Relaxed structures from a DFT study of an adlayer of OH on Si-terminated PtSi(011) (axes b < a < c)

They can include metastable forms and reference structures, such as a clean host or a free molecule. Learned potentials proposed many of the starting structures, and made any amorphous part.

A slab (HOPt48Si48), relaxed in rev-vdW-DF2 with the first 48 atoms held:
98
Lattice="13.2958 0 0 -5.9615 11.8844 0 0 0 25" pbc="T T F"
Si 6.135 1.099 6
Si 12.101 1.52 6
Si 1.321 4.07 6
Si 7.286 4.491 6
Si -3.494 7.041 6
Si 2.472 7.462 6
Si 4.988 10.012 6
Si -2.342 10.433 6
Pt 3.877 0.831 6.859
Pt 8.06 2.352 6.859
Pt -0.938 3.802 6.859
Pt 3.245 5.323 6.859
Pt 7.544 6.773 6.859
Pt -1.569 8.294 6.859
Pt 2.729 9.744 6.859
Pt 6.912 11.265 6.859
Pt 10.164 0.376 7.21
Pt 1.167 1.826 7.21
Pt 5.35 3.347 7.21
Pt 9.648 4.797 7.21
Pt 0.535 6.318 7.21
Pt 4.834 7.768 7.21
Pt -4.279 9.289 7.21
Pt 0.019 10.739 7.21
Si 7.906 0.108 8.069
Si 10.422 2.658 8.069
Si 3.091 3.079 8.069
Si 5.607 5.629 8.069
Si -1.723 6.051 8.069
Si 0.793 8.601 8.069
Si 6.758 9.022 8.069
Si -4.021 11.572 8.069
Si 4.608 0.151 9.099
Si 7.124 2.701 9.099
Si -0.206 3.122 9.099
Si 2.31 5.672 9.099
Si 8.275 6.093 9.099
Si -2.505 8.643 9.099
Si 3.461 9.065 9.099
Si 5.977 11.615 9.099
Pt 0.567 0.984 9.958
Pt 4.866 2.433 9.958
Pt 9.049 3.955 9.958
Pt 0.051 5.405 9.958
Pt 4.234 6.926 9.958
Pt 8.533 8.376 9.958
Pt -0.58 9.897 9.958
Pt 3.719 11.347 9.958
Pt 6.953 0.472 10.265
Pt 11.176 1.966 10.264
Pt 2.14 3.441 10.262
Pt 6.362 4.939 10.265
Pt -2.683 6.42 10.271
Pt 1.548 7.91 10.263
Pt 5.807 9.384 10.267
Pt -3.268 10.882 10.265
Si 2.845 1.3 11.12
Si 8.942 1.641 11.121
Si -1.976 4.27 11.094
Si 4.131 4.609 11.123
Si 6.515 7.24 11.122
Si -0.689 7.595 11.11
Si 1.699 10.215 11.12
Si 7.799 10.55 11.119
Si -0.425 1.211 12.282
Si 5.534 1.648 12.29
Si 8.057 4.187 12.293
Si 0.737 4.603 12.284
Si 3.232 7.164 12.289
Si 9.218 7.571 12.289
Si -1.574 10.147 12.284
Si 4.391 10.546 12.287
Pt 10.546 0.969 13.034
Pt 5.728 3.955 13.045
Pt 0.891 6.912 13.046
Pt 5.222 8.361 13.045
Pt -3.896 9.881 13.044
Pt 1.542 2.424 13.057
Pt 10.041 5.381 13.089
Pt 0.403 11.349 13.051
Pt 3.575 0.427 13.198
Pt 7.84 1.893 13.206
Pt -1.24 3.4 13.175
Pt 3.027 4.872 13.208
Pt 7.266 6.364 13.199
Pt -1.779 7.858 13.211
Pt 2.429 9.331 13.195
Pt 6.696 10.804 13.2
Si 9.777 3.123 14.145
Si -1.001 5.699 14.112
Si 0.148 9.096 14.146
Si 1.3 0.155 14.163
Si 3.818 2.716 14.169
Si 4.977 6.114 14.154
Si 7.495 8.653 14.168
Si 2.675 11.625 14.166
O -0.717 5.591 15.733
H -0.984 4.766 16.174

A slab (HOPt48Si48), relaxed in rev-vdW-DF2 with the first 48 atoms held:
98
Lattice="13.2958 0 0 -5.9615 11.8844 0 0 0 25" pbc="T T F"
Si 6.135 1.099 6
Si 12.101 1.52 6
Si 1.321 4.07 6
Si 7.286 4.491 6
Si -3.494 7.041 6
Si 2.472 7.462 6
Si 4.988 10.012 6
Si -2.342 10.433 6
Pt 3.877 0.831 6.859
Pt 8.06 2.352 6.859
Pt -0.938 3.802 6.859
Pt 3.245 5.323 6.859
Pt 7.544 6.773 6.859
Pt -1.569 8.294 6.859
Pt 2.729 9.744 6.859
Pt 6.912 11.265 6.859
Pt 10.164 0.376 7.21
Pt 1.167 1.826 7.21
Pt 5.35 3.347 7.21
Pt 9.648 4.797 7.21
Pt 0.535 6.318 7.21
Pt 4.834 7.768 7.21
Pt -4.279 9.289 7.21
Pt 0.019 10.739 7.21
Si 7.906 0.108 8.069
Si 10.422 2.658 8.069
Si 3.091 3.079 8.069
Si 5.607 5.629 8.069
Si -1.723 6.051 8.069
Si 0.793 8.601 8.069
Si 6.758 9.022 8.069
Si -4.021 11.572 8.069
Si 4.608 0.151 9.099
Si 7.124 2.701 9.099
Si -0.206 3.122 9.099
Si 2.31 5.672 9.099
Si 8.275 6.093 9.099
Si -2.505 8.643 9.099
Si 3.461 9.065 9.099
Si 5.977 11.615 9.099
Pt 0.567 0.984 9.958
Pt 4.866 2.433 9.958
Pt 9.049 3.955 9.958
Pt 0.051 5.405 9.958
Pt 4.234 6.926 9.958
Pt 8.533 8.376 9.958
Pt -0.58 9.897 9.958
Pt 3.719 11.347 9.958
Pt 6.953 0.473 10.265
Pt 11.174 1.964 10.26
Pt 2.141 3.442 10.262
Pt 6.363 4.94 10.264
Pt -2.685 6.418 10.274
Pt 1.549 7.91 10.267
Pt 5.808 9.384 10.267
Pt -3.268 10.882 10.265
Si 2.846 1.3 11.119
Si 8.943 1.641 11.122
Si -1.976 4.269 11.09
Si 4.132 4.61 11.124
Si 6.515 7.24 11.122
Si -0.689 7.595 11.107
Si 1.699 10.215 11.12
Si 7.799 10.549 11.119
Si -0.426 1.213 12.281
Si 5.535 1.651 12.29
Si 8.06 4.19 12.295
Si 0.737 4.604 12.283
Si 3.234 7.165 12.288
Si 9.219 7.572 12.29
Si -1.573 10.151 12.281
Si 4.392 10.547 12.288
Pt 10.544 0.97 13.034
Pt 5.729 3.959 13.046
Pt 5.224 8.362 13.044
Pt -3.897 9.885 13.043
Pt 0.404 11.351 13.05
Pt 1.545 2.426 13.053
Pt 10.045 5.383 13.108
Pt 0.892 6.911 13.055
Pt 3.577 0.429 13.198
Pt 7.839 1.895 13.206
Pt -1.241 3.4 13.162
Pt 3.027 4.875 13.21
Pt 7.269 6.367 13.201
Pt -1.781 7.866 13.202
Pt 2.429 9.329 13.195
Pt 6.696 10.806 13.201
Si 9.778 3.124 14.141
Si -1.001 5.705 14.11
Si 0.147 9.103 14.149
Si 1.3 0.16 14.16
Si 3.818 2.718 14.171
Si 4.979 6.116 14.156
Si 7.497 8.656 14.168
Si 2.673 11.624 14.167
O -0.789 5.473 15.73
H 0.001 5.876 16.129

A slab (H4O4Pt48Si48), relaxed in rev-vdW-DF2 with the first 48 atoms held:
104
Lattice="13.2958 0 0 -5.9615 11.8844 0 0 0 25" pbc="T T F"
Si 6.135 1.099 6
Si 12.101 1.52 6
Si 1.321 4.07 6
Si 7.286 4.491 6
Si -3.494 7.041 6
Si 2.472 7.462 6
Si 4.988 10.012 6
Si -2.342 10.433 6
Pt 3.877 0.831 6.859
Pt 8.06 2.352 6.859
Pt -0.938 3.802 6.859
Pt 3.245 5.323 6.859
Pt 7.544 6.773 6.859
Pt -1.569 8.294 6.859
Pt 2.729 9.744 6.859
Pt 6.912 11.265 6.859
Pt 10.164 0.376 7.21
Pt 1.167 1.826 7.21
Pt 5.35 3.347 7.21
Pt 9.648 4.797 7.21
Pt 0.535 6.318 7.21
Pt 4.834 7.768 7.21
Pt -4.279 9.289 7.21
Pt 0.019 10.739 7.21
Si 7.906 0.108 8.069
Si 10.422 2.658 8.069
Si 3.091 3.079 8.069
Si 5.607 5.629 8.069
Si -1.723 6.051 8.069
Si 0.793 8.601 8.069
Si 6.758 9.022 8.069
Si -4.021 11.572 8.069
Si 4.608 0.151 9.099
Si 7.124 2.701 9.099
Si -0.206 3.122 9.099
Si 2.31 5.672 9.099
Si 8.275 6.093 9.099
Si -2.505 8.643 9.099
Si 3.461 9.065 9.099
Si 5.977 11.615 9.099
Pt 0.567 0.984 9.958
Pt 4.866 2.433 9.958
Pt 9.049 3.955 9.958
Pt 0.051 5.405 9.958
Pt 4.234 6.926 9.958
Pt 8.533 8.376 9.958
Pt -0.58 9.897 9.958
Pt 3.719 11.347 9.958
Pt 6.951 0.467 10.264
Pt 11.175 1.962 10.264
Pt 2.134 3.439 10.267
Pt 6.367 4.928 10.259
Pt -2.681 6.413 10.269
Pt 1.548 7.906 10.262
Pt 5.794 9.387 10.27
Pt -3.264 10.871 10.266
Si 2.838 1.292 11.099
Si 8.942 1.633 11.126
Si -1.978 4.264 11.096
Si 4.123 4.623 11.074
Si 6.528 7.24 11.062
Si -0.687 7.589 11.111
Si 1.696 10.21 11.127
Si 7.796 10.559 11.105
Si -0.413 1.2 12.281
Si 5.539 1.622 12.295
Si 8.058 4.16 12.29
Si 0.728 4.588 12.281
Si 3.227 7.161 12.298
Si 9.227 7.551 12.287
Si -1.573 10.129 12.283
Si 4.391 10.528 12.29
Pt 10.554 0.952 13.024
Pt 5.696 3.936 13.032
Pt 1.544 2.408 13.098
Pt 10.041 5.364 13.096
Pt 7.264 6.351 13.129
Pt 0.892 6.898 13.053
Pt 5.232 8.322 13.062
Pt -3.916 9.852 13.051
Pt 0.397 11.337 13.061
Pt 3.555 0.413 13.187
Pt 7.838 1.881 13.218
Pt -1.232 3.385 13.173
Pt 3.029 4.867 13.172
Pt -1.782 7.848 13.213
Pt 2.433 9.324 13.204
Pt 6.695 10.797 13.197
Si 3.806 2.719 14.102
Si 9.783 3.104 14.149
Si -1.003 5.687 14.116
Si 5 6.09 14.093
Si 7.481 8.649 14.113
Si 1.278 0.143 14.15
Si 0.151 9.079 14.161
Si 2.681 11.618 14.176
O 4.087 2.688 15.737
O -0.723 5.568 15.739
O 4.87 6.253 15.737
O 7.712 8.476 15.737
H 3.941 1.843 16.197
H -1.043 4.76 16.176
H 4.516 5.479 16.212
H 7.097 7.864 16.181

A slab (H4O4Pt48Si48), relaxed in rev-vdW-DF2 with the first 48 atoms held:
104
Lattice="13.2958 0 0 -5.9615 11.8844 0 0 0 25" pbc="T T F"
Si 6.135 1.099 6
Si 12.101 1.52 6
Si 1.321 4.07 6
Si 7.286 4.491 6
Si -3.494 7.041 6
Si 2.472 7.462 6
Si 4.988 10.012 6
Si -2.342 10.433 6
Pt 3.877 0.831 6.859
Pt 8.06 2.352 6.859
Pt -0.938 3.802 6.859
Pt 3.245 5.323 6.859
Pt 7.544 6.773 6.859
Pt -1.569 8.294 6.859
Pt 2.729 9.744 6.859
Pt 6.912 11.265 6.859
Pt 10.164 0.376 7.21
Pt 1.167 1.826 7.21
Pt 5.35 3.347 7.21
Pt 9.648 4.797 7.21
Pt 0.535 6.318 7.21
Pt 4.834 7.768 7.21
Pt -4.279 9.289 7.21
Pt 0.019 10.739 7.21
Si 7.906 0.108 8.069
Si 10.422 2.658 8.069
Si 3.091 3.079 8.069
Si 5.607 5.629 8.069
Si -1.723 6.051 8.069
Si 0.793 8.601 8.069
Si 6.758 9.022 8.069
Si -4.021 11.572 8.069
Si 4.608 0.151 9.099
Si 7.124 2.701 9.099
Si -0.206 3.122 9.099
Si 2.31 5.672 9.099
Si 8.275 6.093 9.099
Si -2.505 8.643 9.099
Si 3.461 9.065 9.099
Si 5.977 11.615 9.099
Pt 0.567 0.984 9.958
Pt 4.866 2.433 9.958
Pt 9.049 3.955 9.958
Pt 0.051 5.405 9.958
Pt 4.234 6.926 9.958
Pt 8.533 8.376 9.958
Pt -0.58 9.897 9.958
Pt 3.719 11.347 9.958
Pt 6.952 0.469 10.262
Pt 11.174 1.96 10.261
Pt 2.135 3.439 10.267
Pt 6.368 4.927 10.259
Pt -2.682 6.412 10.274
Pt 1.549 7.907 10.265
Pt 5.793 9.386 10.274
Pt -3.266 10.871 10.264
Si 2.84 1.29 11.097
Si 8.943 1.633 11.127
Si -1.979 4.263 11.093
Si 4.125 4.622 11.072
Si 6.525 7.239 11.063
Si -0.687 7.589 11.111
Si 1.696 10.211 11.127
Si 7.794 10.559 11.107
Si -0.414 1.205 12.281
Si 5.541 1.625 12.297
Si 8.062 4.165 12.292
Si 0.727 4.591 12.28
Si 3.233 7.165 12.296
Si 9.229 7.551 12.284
Si -1.571 10.133 12.279
Si 4.394 10.53 12.291
Pt 10.552 0.955 13.027
Pt 5.699 3.937 13.039
Pt -3.913 9.856 13.048
Pt 1.551 2.41 13.099
Pt 10.046 5.368 13.121
Pt 7.264 6.353 13.128
Pt 0.896 6.899 13.056
Pt 5.234 8.327 13.08
Pt 0.403 11.337 13.055
Pt 3.559 0.417 13.181
Pt 7.84 1.885 13.219
Pt -1.23 3.387 13.161
Pt 3.031 4.871 13.168
Pt -1.784 7.857 13.211
Pt 2.437 9.324 13.206
Pt 6.695 10.805 13.201
Si 1.281 0.152 14.143
Si 3.806 2.72 14.115
Si 9.786 3.107 14.145
Si -1.005 5.699 14.117
Si 4.996 6.081 14.096
Si 7.479 8.654 14.101
Si 0.153 9.084 14.163
Si 2.678 11.619 14.178
O 4.037 2.547 15.74
O -0.792 5.488 15.742
O 4.774 6.109 15.739
O 7.626 8.406 15.734
H 0.11 5.627 16.078
H 8.513 8.516 16.119
H 4.507 3.281 16.177
H 5.226 6.831 16.213

A slab (H4O4Pt48Si48), relaxed in rev-vdW-DF2 with the first 48 atoms held:
104
Lattice="13.2958 0 0 -5.9615 11.8844 0 0 0 25" pbc="T T F"
Si 6.135 1.099 6
Si 12.101 1.52 6
Si 1.321 4.07 6
Si 7.286 4.491 6
Si -3.494 7.041 6
Si 2.472 7.462 6
Si 4.988 10.012 6
Si -2.342 10.433 6
Pt 3.877 0.831 6.859
Pt 8.06 2.352 6.859
Pt -0.938 3.802 6.859
Pt 3.245 5.323 6.859
Pt 7.544 6.773 6.859
Pt -1.569 8.294 6.859
Pt 2.729 9.744 6.859
Pt 6.912 11.265 6.859
Pt 10.164 0.376 7.21
Pt 1.167 1.826 7.21
Pt 5.35 3.347 7.21
Pt 9.648 4.797 7.21
Pt 0.535 6.318 7.21
Pt 4.834 7.768 7.21
Pt -4.279 9.289 7.21
Pt 0.019 10.739 7.21
Si 7.906 0.108 8.069
Si 10.422 2.658 8.069
Si 3.091 3.079 8.069
Si 5.607 5.629 8.069
Si -1.723 6.051 8.069
Si 0.793 8.601 8.069
Si 6.758 9.022 8.069
Si -4.021 11.572 8.069
Si 4.608 0.151 9.099
Si 7.124 2.701 9.099
Si -0.206 3.122 9.099
Si 2.31 5.672 9.099
Si 8.275 6.093 9.099
Si -2.505 8.643 9.099
Si 3.461 9.065 9.099
Si 5.977 11.615 9.099
Pt 0.567 0.984 9.958
Pt 4.866 2.433 9.958
Pt 9.049 3.955 9.958
Pt 0.051 5.405 9.958
Pt 4.234 6.926 9.958
Pt 8.533 8.376 9.958
Pt -0.58 9.897 9.958
Pt 3.719 11.347 9.958
Pt 6.941 0.473 10.273
Pt 11.179 1.958 10.265
Pt 2.137 3.439 10.264
Pt 6.359 4.932 10.261
Pt -2.68 6.41 10.266
Pt 1.553 7.9 10.259
Pt 5.799 9.383 10.272
Pt -3.265 10.877 10.265
Si 2.843 1.297 11.127
Si 8.943 1.646 11.106
Si -1.976 4.263 11.099
Si 4.128 4.604 11.127
Si 6.503 7.234 11.093
Si -0.691 7.594 11.072
Si 1.713 10.211 11.063
Si 7.794 10.56 11.109
Si -0.426 1.22 12.28
Si 5.539 1.616 12.291
Si 8.068 4.172 12.282
Si 0.726 4.595 12.294
Si 3.246 7.133 12.291
Si 9.208 7.561 12.28
Si -1.587 10.133 12.297
Si 4.414 10.523 12.286
Pt 10.527 0.942 13.049
Pt 5.738 3.924 13.025
Pt 0.882 6.91 13.032
Pt 1.545 2.425 13.06
Pt 10.028 5.381 13.096
Pt 5.229 8.336 13.113
Pt 2.453 9.323 13.13
Pt -3.922 9.869 13.062
Pt 0.417 11.293 13.068
Pt 3.58 0.41 13.206
Pt 7.842 1.885 13.199
Pt -1.256 3.388 13.188
Pt 3.024 4.854 13.218
Pt 7.249 6.358 13.165
Pt -1.787 7.841 13.17
Pt 6.697 10.825 13.206
Si 9.759 3.117 14.147
Si -1.007 5.694 14.101
Si 4.97 6.076 14.146
Si 7.475 8.663 14.115
Si 0.188 9.061 14.093
Si 2.67 11.623 14.114
Si 1.295 0.171 14.164
Si 3.826 2.705 14.177
O -0.725 5.673 15.738
O 7.687 8.44 15.738
O 0.05 9.203 15.74
O 2.909 11.451 15.737
H 8.453 8.888 16.135
H -0.898 4.839 16.207
H -0.219 8.387 16.202
H 2.31 10.824 16.183

A slab (H4O4Pt48Si48), relaxed in rev-vdW-DF2 with the first 48 atoms held:
104
Lattice="13.2958 0 0 -5.9615 11.8844 0 0 0 25" pbc="T T F"
Si 6.135 1.099 6
Si 12.101 1.52 6
Si 1.321 4.07 6
Si 7.286 4.491 6
Si -3.494 7.041 6
Si 2.472 7.462 6
Si 4.988 10.012 6
Si -2.342 10.433 6
Pt 3.877 0.831 6.859
Pt 8.06 2.352 6.859
Pt -0.938 3.802 6.859
Pt 3.245 5.323 6.859
Pt 7.544 6.773 6.859
Pt -1.569 8.294 6.859
Pt 2.729 9.744 6.859
Pt 6.912 11.265 6.859
Pt 10.164 0.376 7.21
Pt 1.167 1.826 7.21
Pt 5.35 3.347 7.21
Pt 9.648 4.797 7.21
Pt 0.535 6.318 7.21
Pt 4.834 7.768 7.21
Pt -4.279 9.289 7.21
Pt 0.019 10.739 7.21
Si 7.906 0.108 8.069
Si 10.422 2.658 8.069
Si 3.091 3.079 8.069
Si 5.607 5.629 8.069
Si -1.723 6.051 8.069
Si 0.793 8.601 8.069
Si 6.758 9.022 8.069
Si -4.021 11.572 8.069
Si 4.608 0.151 9.099
Si 7.124 2.701 9.099
Si -0.206 3.122 9.099
Si 2.31 5.672 9.099
Si 8.275 6.093 9.099
Si -2.505 8.643 9.099
Si 3.461 9.065 9.099
Si 5.977 11.615 9.099
Pt 0.567 0.984 9.958
Pt 4.866 2.433 9.958
Pt 9.049 3.955 9.958
Pt 0.051 5.405 9.958
Pt 4.234 6.926 9.958
Pt 8.533 8.376 9.958
Pt -0.58 9.897 9.958
Pt 3.719 11.347 9.958
Pt 6.94 0.468 10.258
Pt 11.185 1.957 10.271
Pt 2.135 3.44 10.263
Pt 6.354 4.936 10.261
Pt -2.685 6.411 10.267
Pt 1.55 7.905 10.269
Pt 5.797 9.389 10.272
Pt -3.268 10.877 10.264
Si 2.839 1.299 11.127
Si 8.939 1.648 11.054
Si -1.958 4.272 11.108
Si 4.122 4.608 11.124
Si 6.499 7.24 11.095
Si -0.685 7.571 11.104
Si 1.715 10.21 11.073
Si 7.791 10.563 11.117
Si -0.445 1.228 12.287
Si 5.511 1.62 12.282
Si 8.034 4.185 12.275
Si 0.704 4.625 12.291
Si 3.236 7.146 12.294
Si 9.201 7.566 12.282
Si -1.607 10.127 12.298
Si 4.404 10.535 12.295
Pt 1.531 2.436 13.041
Pt 5.718 3.93 13.033
Pt 0.403 11.296 13.027
Pt 10.502 0.961 13.066
Pt 7.83 1.888 13.125
Pt 10.002 5.366 13.069
Pt 0.897 6.924 13.086
Pt 5.214 8.348 13.098
Pt -3.934 9.874 13.055
Pt 3.565 0.412 13.21
Pt -1.246 3.396 13.199
Pt 3.008 4.865 13.208
Pt 7.229 6.365 13.177
Pt -1.793 7.82 13.195
Pt 2.442 9.339 13.166
Pt 6.693 10.833 13.221
Si 9.784 3.118 14.113
Si 7.465 8.667 14.118
Si 0.169 9.072 14.104
Si 2.648 11.637 14.092
Si 1.283 0.189 14.161
Si 3.803 2.712 14.171
Si -0.998 5.665 14.156
Si 4.951 6.078 14.159
O 9.5 3.244 15.734
O 7.759 8.534 15.738
O 0.028 9.312 15.74
O 2.832 11.605 15.739
H 9.254 2.41 16.176
H 7.504 7.694 16.157
H -0.665 8.815 16.207
H 2.28 10.955 16.212

A slab (H8O8Pt48Si48), relaxed in rev-vdW-DF2 with the first 48 atoms held:
112
Lattice="13.2958 0 0 -5.9615 11.8844 0 0 0 25" pbc="T T F"
Si 6.135 1.099 6
Si 12.101 1.52 6
Si 1.321 4.07 6
Si 7.286 4.491 6
Si -3.494 7.041 6
Si 2.472 7.462 6
Si 4.988 10.012 6
Si -2.342 10.433 6
Pt 3.877 0.831 6.859
Pt 8.06 2.352 6.859
Pt -0.938 3.802 6.859
Pt 3.245 5.323 6.859
Pt 7.544 6.773 6.859
Pt -1.569 8.294 6.859
Pt 2.729 9.744 6.859
Pt 6.912 11.265 6.859
Pt 10.164 0.376 7.21
Pt 1.167 1.826 7.21
Pt 5.35 3.347 7.21
Pt 9.648 4.797 7.21
Pt 0.535 6.318 7.21
Pt 4.834 7.768 7.21
Pt -4.279 9.289 7.21
Pt 0.019 10.739 7.21
Si 7.906 0.108 8.069
Si 10.422 2.658 8.069
Si 3.091 3.079 8.069
Si 5.607 5.629 8.069
Si -1.723 6.051 8.069
Si 0.793 8.601 8.069
Si 6.758 9.022 8.069
Si -4.021 11.572 8.069
Si 4.608 0.151 9.099
Si 7.124 2.701 9.099
Si -0.206 3.122 9.099
Si 2.31 5.672 9.099
Si 8.275 6.093 9.099
Si -2.505 8.643 9.099
Si 3.461 9.065 9.099
Si 5.977 11.615 9.099
Pt 0.567 0.984 9.958
Pt 4.866 2.433 9.958
Pt 9.049 3.955 9.958
Pt 0.051 5.405 9.958
Pt 4.234 6.926 9.958
Pt 8.533 8.376 9.958
Pt -0.58 9.897 9.958
Pt 3.719 11.347 9.958
Pt 6.937 0.468 10.273
Pt 11.177 1.954 10.272
Pt 2.123 3.439 10.273
Pt 6.363 4.925 10.272
Pt -2.692 6.41 10.273
Pt 1.549 7.896 10.273
Pt 5.79 9.381 10.273
Pt -3.266 10.867 10.273
Si 2.851 1.296 11.076
Si 8.935 1.644 11.076
Si -1.963 4.267 11.076
Si 4.121 4.615 11.076
Si 6.519 7.238 11.076
Si -0.694 7.586 11.076
Si 1.704 10.209 11.076
Si 7.788 10.557 11.076
Si -0.458 1.2 12.289
Si 5.518 1.614 12.289
Si 8.023 4.171 12.289
Si 0.704 4.585 12.289
Si 3.209 7.143 12.289
Si 9.185 7.557 12.289
Si -1.605 10.113 12.289
Si 4.371 10.528 12.289
Pt 10.49 0.95 13.075
Pt 1.534 2.375 13.075
Pt 5.675 3.921 13.075
Pt 10.015 5.346 13.076
Pt 0.861 6.892 13.076
Pt 5.201 8.317 13.075
Pt -3.954 9.863 13.075
Pt 0.386 11.288 13.076
Pt 3.569 0.408 13.163
Pt 7.819 1.887 13.163
Pt -1.246 3.379 13.163
Pt 3.005 4.859 13.163
Pt 7.236 6.351 13.163
Pt -1.809 7.83 13.163
Pt 2.421 9.322 13.163
Pt 6.672 10.801 13.163
Si 1.302 0.14 14.111
Si 3.782 2.713 14.112
Si 9.783 3.111 14.111
Si -1.032 5.684 14.112
Si 4.969 6.083 14.111
Si 7.449 8.655 14.112
Si 0.154 9.053 14.112
Si 2.635 11.626 14.113
O 1.128 0.303 15.753
O 4.007 2.632 15.754
O 9.609 3.274 15.753
O -0.808 5.603 15.754
O 4.795 6.246 15.753
O 7.674 8.574 15.754
O -0.02 9.216 15.753
O 2.86 11.545 15.754
H 3.46 1.97 16.215
H 9.264 2.486 16.212
H -1.355 4.939 16.215
H 4.448 5.459 16.212
H 7.125 7.913 16.215
H -0.364 8.428 16.212
H 2.313 10.883 16.215
H -5.181 11.401 16.212

A slab (H8O8Pt48Si48), relaxed in rev-vdW-DF2 with the first 48 atoms held:
112
Lattice="13.2958 0 0 -5.9615 11.8844 0 0 0 25" pbc="T T F"
Si 6.135 1.099 6
Si 12.101 1.52 6
Si 1.321 4.07 6
Si 7.286 4.491 6
Si -3.494 7.041 6
Si 2.472 7.462 6
Si 4.988 10.012 6
Si -2.342 10.433 6
Pt 3.877 0.831 6.859
Pt 8.06 2.352 6.859
Pt -0.938 3.802 6.859
Pt 3.245 5.323 6.859
Pt 7.544 6.773 6.859
Pt -1.569 8.294 6.859
Pt 2.729 9.744 6.859
Pt 6.912 11.265 6.859
Pt 10.164 0.376 7.21
Pt 1.167 1.826 7.21
Pt 5.35 3.347 7.21
Pt 9.648 4.797 7.21
Pt 0.535 6.318 7.21
Pt 4.834 7.768 7.21
Pt -4.279 9.289 7.21
Pt 0.019 10.739 7.21
Si 7.906 0.108 8.069
Si 10.422 2.658 8.069
Si 3.091 3.079 8.069
Si 5.607 5.629 8.069
Si -1.723 6.051 8.069
Si 0.793 8.601 8.069
Si 6.758 9.022 8.069
Si -4.021 11.572 8.069
Si 4.608 0.151 9.099
Si 7.124 2.701 9.099
Si -0.206 3.122 9.099
Si 2.31 5.672 9.099
Si 8.275 6.093 9.099
Si -2.505 8.643 9.099
Si 3.461 9.065 9.099
Si 5.977 11.615 9.099
Pt 0.567 0.984 9.958
Pt 4.866 2.433 9.958
Pt 9.049 3.955 9.958
Pt 0.051 5.405 9.958
Pt 4.234 6.926 9.958
Pt 8.533 8.376 9.958
Pt -0.58 9.897 9.958
Pt 3.719 11.347 9.958
Pt 6.937 0.468 10.273
Pt 11.178 1.954 10.273
Pt 2.123 3.439 10.271
Pt 6.362 4.926 10.272
Pt -2.692 6.41 10.273
Pt 1.549 7.896 10.273
Pt 5.791 9.381 10.271
Pt -3.266 10.868 10.271
Si 2.851 1.295 11.076
Si 8.935 1.644 11.076
Si -1.963 4.267 11.076
Si 4.12 4.614 11.076
Si 6.518 7.237 11.076
Si -0.694 7.586 11.076
Si 1.704 10.209 11.076
Si 7.787 10.557 11.076
Si -0.457 1.201 12.29
Si 5.519 1.615 12.29
Si 8.025 4.173 12.289
Si 0.706 4.588 12.289
Si 3.21 7.143 12.29
Si 9.186 7.557 12.29
Si -1.604 10.115 12.289
Si 4.373 10.53 12.289
Pt 10.491 0.951 13.076
Pt 1.533 2.38 13.071
Pt 5.681 3.923 13.072
Pt 10.015 5.347 13.076
Pt 0.863 6.893 13.076
Pt 5.2 8.322 13.071
Pt -3.948 9.865 13.072
Pt 0.386 11.289 13.076
Pt 3.567 0.413 13.167
Pt 7.82 1.888 13.163
Pt -1.245 3.381 13.163
Pt 3.011 4.859 13.167
Pt 7.234 6.356 13.167
Pt -1.808 7.83 13.162
Pt 2.422 9.323 13.163
Pt 6.678 10.802 13.167
Si 1.299 0.133 14.113
Si 3.776 2.706 14.113
Si 9.785 3.113 14.112
Si -1.032 5.686 14.112
Si 4.967 6.075 14.113
Si 7.443 8.649 14.113
Si 0.157 9.055 14.112
Si 2.635 11.628 14.112
O 1.068 0.18 15.754
O 3.921 2.521 15.755
O 9.619 3.265 15.756
O -0.82 5.607 15.756
O 4.735 6.123 15.754
O 7.588 8.463 15.755
O -0.01 9.207 15.756
O 2.847 11.549 15.756
H 1.565 0.879 16.219
H 9.315 2.459 16.213
H 4.323 3.278 16.22
H -1.404 4.974 16.215
H 5.232 6.822 16.219
H -0.314 8.4 16.213
H 7.99 9.22 16.22
H 2.263 10.916 16.214
